Relaxed structures: Fm-3m Al(100) on F-43m BeSe(110)

19 cells of Al(100) on 8 of BeSe(110), with [01-2] along [1-1-1]; the film is strained by +1.0% and −0.9% in the plane and +0.1% along its normal. The learned potential PET-MAD placed the film on the substrate, for up to three pairs of terminations. DFT then relaxed up to 6 Å on each side of the interface, with the rest of the substrate held and the rest of the film rigid, and the same atoms of each slab alone.

The interface (Al114Be80Se80), relaxed in r2SCAN+rVV10:
274
Lattice="7.291 5.1555 0 -7.291 15.4665 0 0 0 43.2" pbc="T T F"
Se 0.002 1.208 7.221
Se 0.002 6.363 7.221
Se 3.648 6.363 7.221
Se -3.643 11.519 7.221
Se 0.002 11.519 7.221
Se 3.648 11.519 7.221
Se -3.643 16.674 7.221
Se 0.002 16.674 7.221
Be 1.825 2.209 7.768
Be -1.821 7.365 7.768
Be 1.825 7.365 7.768
Be 5.47 7.365 7.768
Be -5.466 12.52 7.768
Be -1.821 12.52 7.768
Be 1.825 12.52 7.768
Be -1.821 17.676 7.768
Be 0.003 0.011 9.098
Be 0.003 5.167 9.098
Be 3.648 5.167 9.098
Be -3.643 10.322 9.098
Be 0.003 10.322 9.098
Be 3.648 10.322 9.098
Be -3.643 15.478 9.098
Be 0.003 15.478 9.098
Se -1.821 3.871 9.161
Se 1.824 3.871 9.161
Se 5.47 3.871 9.161
Se -1.821 9.027 9.161
Se 1.824 9.027 9.161
Se -5.467 14.182 9.161
Se -1.821 14.182 9.161
Se 1.824 14.182 9.161
Se 0.001 1.28 10.968
Be 1.824 2.573 10.99
Se 0.001 6.436 10.968
Se 3.646 6.436 10.968
Be -1.821 7.729 10.99
Be 1.824 7.729 10.99
Be 5.47 7.729 10.99
Se -3.645 11.591 10.968
Se 0.001 11.591 10.968
Se 3.646 11.591 10.968
Be -5.467 12.884 10.99
Be -1.821 12.884 10.99
Be 1.824 12.884 10.99
Se -3.645 16.747 10.968
Se 0.001 16.747 10.968
Be -1.821 18.04 10.99
Be 0 0 12.789
Se -1.823 3.867 12.789
Se 1.823 3.867 12.789
Se 5.468 3.867 12.789
Be 0 5.155 12.789
Be 3.646 5.155 12.789
Se -1.823 9.022 12.789
Se 1.823 9.022 12.789
Be -3.646 10.311 12.789
Be 0 10.311 12.789
Be 3.646 10.311 12.789
Se -5.468 14.178 12.789
Se -1.823 14.178 12.789
Se 1.823 14.178 12.789
Be -3.646 15.466 12.789
Be 0 15.466 12.789
Se 0 1.289 14.612
Be 1.823 2.578 14.612
Se 0 6.444 14.612
Se 3.646 6.444 14.612
Be -1.823 7.733 14.612
Be 1.823 7.733 14.612
Be 5.468 7.733 14.612
Se -3.646 11.6 14.612
Se 0 11.6 14.612
Se 3.646 11.6 14.612
Be -5.468 12.889 14.612
Be -1.823 12.889 14.612
Be 1.823 12.889 14.612
Se -3.646 16.755 14.612
Se 0 16.755 14.612
Be -1.823 18.044 14.612
Be 0 0 16.435
Se -1.823 3.867 16.435
Se 1.823 3.867 16.435
Se 5.468 3.867 16.435
Be 0 5.155 16.435
Be 3.646 5.155 16.435
Se -1.823 9.022 16.435
Se 1.823 9.022 16.435
Be -3.646 10.311 16.435
Be 0 10.311 16.435
Be 3.646 10.311 16.435
Se -5.468 14.178 16.435
Se -1.823 14.178 16.435
Se 1.823 14.178 16.435
Be -3.646 15.466 16.435
Be 0 15.466 16.435
Se 0 1.289 18.257
Be 1.823 2.578 18.257
Se 0 6.444 18.257
Se 3.646 6.444 18.257
Be -1.823 7.733 18.257
Be 1.823 7.733 18.257
Be 5.468 7.733 18.257
Se -3.646 11.6 18.257
Se 0 11.6 18.257
Se 3.646 11.6 18.257
Be -5.468 12.889 18.257
Be -1.823 12.889 18.257
Be 1.823 12.889 18.257
Se -3.646 16.755 18.257
Se 0 16.755 18.257
Be -1.823 18.044 18.257
Se -1.805 9.036 20.049
Se 1.816 3.86 20.057
Se 5.457 3.876 20.06
Be 0.004 5.15 20.08
Be 7.283 5.149 20.092
Be 3.631 5.155 20.087
Se 1.832 9.033 20.069
Se 5.467 9.016 20.077
Be -3.632 10.309 20.079
Be 0.013 10.32 20.081
Be 3.653 10.322 20.092
Se -5.465 14.179 20.06
Se -1.823 14.183 20.055
Se 1.825 14.199 20.051
Be -3.643 15.463 20.072
Be -0.003 15.47 20.075
Be 1.805 2.52 21.828
Be -1.777 7.724 21.823
Be -5.445 12.838 21.82
Be -1.817 12.875 21.843
Be 1.81 12.915 21.847
Be -1.834 18.029 21.843
Se 0.023 6.449 21.905
Se 3.615 6.431 21.939
Be 1.83 7.728 21.867
Be 5.436 7.686 21.867
Se -3.615 11.582 21.926
Se 0.008 11.638 21.894
Se 3.659 11.673 21.897
Se -3.649 16.755 21.891
Se -0.007 16.786 21.89
Se -0.012 1.259 21.95
Se 1.779 3.777 23.61
Se 5.431 3.874 23.645
Se -1.723 9.005 23.622
Se 1.85 9.149 23.603
Se 5.435 9.052 23.62
Se -5.406 14.104 23.637
Se -1.808 14.213 23.6
Se 1.795 14.229 23.635
Be -0.001 5.087 23.657
Be -3.597 10.234 23.712
Be 0.02 10.414 23.749
Be 3.668 10.444 23.735
Be -3.636 15.465 23.697
Be -0.013 15.547 23.726
Be 3.576 5.126 23.769
Be 0.021 20.546 23.761
Al 0.914 2.774 25.948
Al 3.771 12.215 25.933
Al -4.933 12.755 25.922
Al -0.28 16.935 25.95
Al 2.931 6.227 26
Al 5.586 7.026 26.002
Al -0.859 8.112 25.984
Al -1.502 10.898 26.03
Al 1.082 11.591 25.972
Al -2.236 13.514 26.002
Al -5.794 15.614 26.021
Al -3.11 16.372 25.99
Al 3.578 3.579 26.145
Al 0.114 5.598 26.063
Al 1.938 8.835 26.062
Al 4.676 9.72 26.072
Al -4.117 10.146 26.138
Al 0.515 14.337 26.071
Al -1.035 19.83 26.092
Al -0.861 3.678 27.921
Al 3.748 7.962 27.936
Al -2.441 9.064 27.945
Al 0.227 9.88 27.943
Al 2.211 13.38 27.927
Al -3.992 14.538 27.868
Al -1.303 15.299 27.917
Al -1.983 18.012 27.941
Al 0.682 18.827 27.898
Al 1.797 4.506 27.957
Al 4.518 5.307 28.026
Al -1.7 6.369 27.968
Al 1.02 7.184 27.995
Al 2.91 10.662 27.985
Al -3.218 11.818 28.042
Al -0.507 12.584 27.974
Al 1.39 16.137 27.993
Al -4.731 17.247 28.002
Al -0.105 0.966 28.076
Al 3.539 3.52 29.932
Al -0.707 8.125 29.946
Al 1.988 8.942 29.948
Al 4.687 9.757 29.944
Al -2.245 13.575 29.936
Al 0.453 14.367 29.923
Al 0.84 2.728 29.964
Al 0.064 5.419 29.978
Al 2.748 6.23 29.978
Al 5.432 7.067 29.977
Al -3.393 7.312 29.968
Al -4.163 10.014 29.965
Al -1.472 10.83 29.957
Al 1.214 11.653 29.958
Al -4.936 12.753 29.956
Al -5.656 15.444 29.958
Al -2.988 16.27 29.958
Al -0.317 17.08 29.967
Al -1.061 19.788 29.953
Al -0.122 0.939 31.934
Al -0.89 3.653 31.934
Al 1.796 4.467 31.934
Al 4.483 5.281 31.934
Al -1.657 6.366 31.934
Al 1.029 7.18 31.934
Al 3.715 7.994 31.934
Al -2.425 9.08 31.934
Al 0.261 9.894 31.934
Al 2.948 10.708 31.934
Al -3.192 11.793 31.934
Al -0.506 12.607 31.934
Al 2.18 13.421 31.934
Al -3.96 14.507 31.934
Al -1.274 15.32 31.934
Al 1.413 16.135 31.934
Al -4.727 17.22 31.934
Al -2.041 18.034 31.934
Al 0.645 18.848 31.934
Al 0.834 2.702 33.947
Al 3.52 3.516 33.947
Al 0.067 5.415 33.947
Al 2.753 6.229 33.947
Al 5.439 7.043 33.947
Al -3.387 7.315 33.947
Al -0.701 8.129 33.947
Al 1.985 8.943 33.947
Al 4.672 9.757 33.947
Al -4.154 10.028 33.947
Al -1.468 10.842 33.947
Al 1.218 11.656 33.947
Al -4.922 12.742 33.947
Al -2.236 13.556 33.947
Al 0.45 14.37 33.947
Al -5.689 15.455 33.947
Al -3.003 16.269 33.947
Al -0.317 17.083 33.947
Al -1.084 19.796 33.947
Al -0.124 0.938 35.977
Al -0.892 3.651 35.977
Al 1.794 4.465 35.977
Al 4.48 5.279 35.977
Al -1.659 6.365 35.977
Al 1.027 7.179 35.977
Al 3.713 7.993 35.977
Al -2.427 9.078 35.977
Al 0.259 9.892 35.977
Al 2.945 10.706 35.977
Al -3.194 11.791 35.977
Al -0.508 12.605 35.977
Al 2.178 13.419 35.977
Al -3.962 14.505 35.977
Al -1.276 15.319 35.977
Al 1.41 16.133 35.977
Al -4.729 17.218 35.977
Al -2.043 18.032 35.977
Al 0.643 18.846 35.977

The strained slab of Fm-3m Al(100) alone (Al114), relaxed in r2SCAN+rVV10:
114
Lattice="7.291 5.1555 0 -7.291 15.4665 0 0 0 24" pbc="T T F"
Al 0.846 2.705 7.036
Al 3.532 3.519 7.036
Al 0.078 5.418 7.036
Al 2.765 6.232 7.036
Al 5.451 7.046 7.036
Al -3.375 7.317 7.036
Al -0.689 8.131 7.036
Al 1.997 8.945 7.036
Al 4.683 9.759 7.036
Al -4.143 10.031 7.036
Al -1.457 10.845 7.036
Al 1.23 11.659 7.036
Al -4.91 12.744 7.036
Al -2.224 13.558 7.036
Al 0.462 14.372 7.036
Al -5.678 15.458 7.036
Al -2.992 16.272 7.036
Al -0.305 17.086 7.036
Al -1.073 19.799 7.036
Al -0.113 0.941 9.031
Al -0.881 3.654 9.031
Al 1.805 4.468 9.031
Al 4.491 5.282 9.031
Al -1.648 6.368 9.031
Al 1.038 7.182 9.031
Al 3.724 7.996 9.031
Al -2.416 9.081 9.031
Al 0.27 9.895 9.031
Al 2.957 10.709 9.031
Al -3.183 11.795 9.031
Al -0.497 12.609 9.031
Al 2.189 13.423 9.031
Al -3.951 14.508 9.031
Al -1.265 15.322 9.031
Al 1.421 16.136 9.031
Al -4.718 17.221 9.031
Al -2.032 18.035 9.031
Al 0.654 18.849 9.031
Al 0.846 2.705 11.035
Al 3.532 3.519 11.035
Al 0.079 5.418 11.035
Al 2.765 6.232 11.035
Al 5.451 7.046 11.035
Al -3.375 7.318 11.035
Al -0.689 8.132 11.035
Al 1.997 8.946 11.035
Al 4.684 9.76 11.035
Al -4.142 10.031 11.035
Al -1.456 10.845 11.035
Al 1.23 11.659 11.035
Al -4.91 12.745 11.035
Al -2.224 13.559 11.035
Al 0.462 14.373 11.035
Al -5.677 15.458 11.035
Al -2.991 16.272 11.035
Al -0.305 17.086 11.035
Al -1.073 19.799 11.035
Al -0.113 0.941 13.01
Al -0.88 3.655 13.01
Al 1.806 4.469 13.01
Al 4.492 5.283 13.01
Al -1.648 6.368 13.01
Al 1.038 7.182 13.01
Al 3.724 7.996 13.01
Al -2.416 9.082 13.01
Al 0.271 9.896 13.01
Al 2.957 10.71 13.01
Al -3.183 11.795 13.01
Al -0.497 12.609 13.01
Al 2.189 13.423 13.01
Al -3.95 14.508 13.01
Al -1.264 15.322 13.01
Al 1.422 16.137 13.01
Al -4.718 17.222 13.01
Al -2.032 18.036 13.01
Al 0.654 18.85 13.01
Al 0.844 2.704 15.024
Al 3.53 3.518 15.024
Al 0.076 5.417 15.024
Al 2.762 6.231 15.024
Al 5.448 7.045 15.024
Al -3.377 7.317 15.024
Al -0.691 8.131 15.024
Al 1.995 8.945 15.024
Al 4.681 9.759 15.024
Al -4.145 10.03 15.024
Al -1.459 10.844 15.024
Al 1.227 11.658 15.024
Al -4.913 12.743 15.024
Al -2.226 13.557 15.024
Al 0.46 14.371 15.024
Al -5.68 15.457 15.024
Al -2.994 16.271 15.024
Al -0.308 17.085 15.024
Al -1.075 19.798 15.024
Al -0.115 0.94 17.053
Al -0.883 3.653 17.053
Al 1.804 4.467 17.053
Al 4.49 5.281 17.053
Al -1.65 6.367 17.053
Al 1.036 7.181 17.053
Al 3.722 7.995 17.053
Al -2.418 9.08 17.053
Al 0.269 9.894 17.053
Al 2.955 10.708 17.053
Al -3.185 11.793 17.053
Al -0.499 12.607 17.053
Al 2.187 13.421 17.053
Al -3.953 14.507 17.053
Al -1.266 15.321 17.053
Al 1.42 16.135 17.053
Al -4.72 17.22 17.053
Al -2.034 18.034 17.053
Al 0.652 18.848 17.053
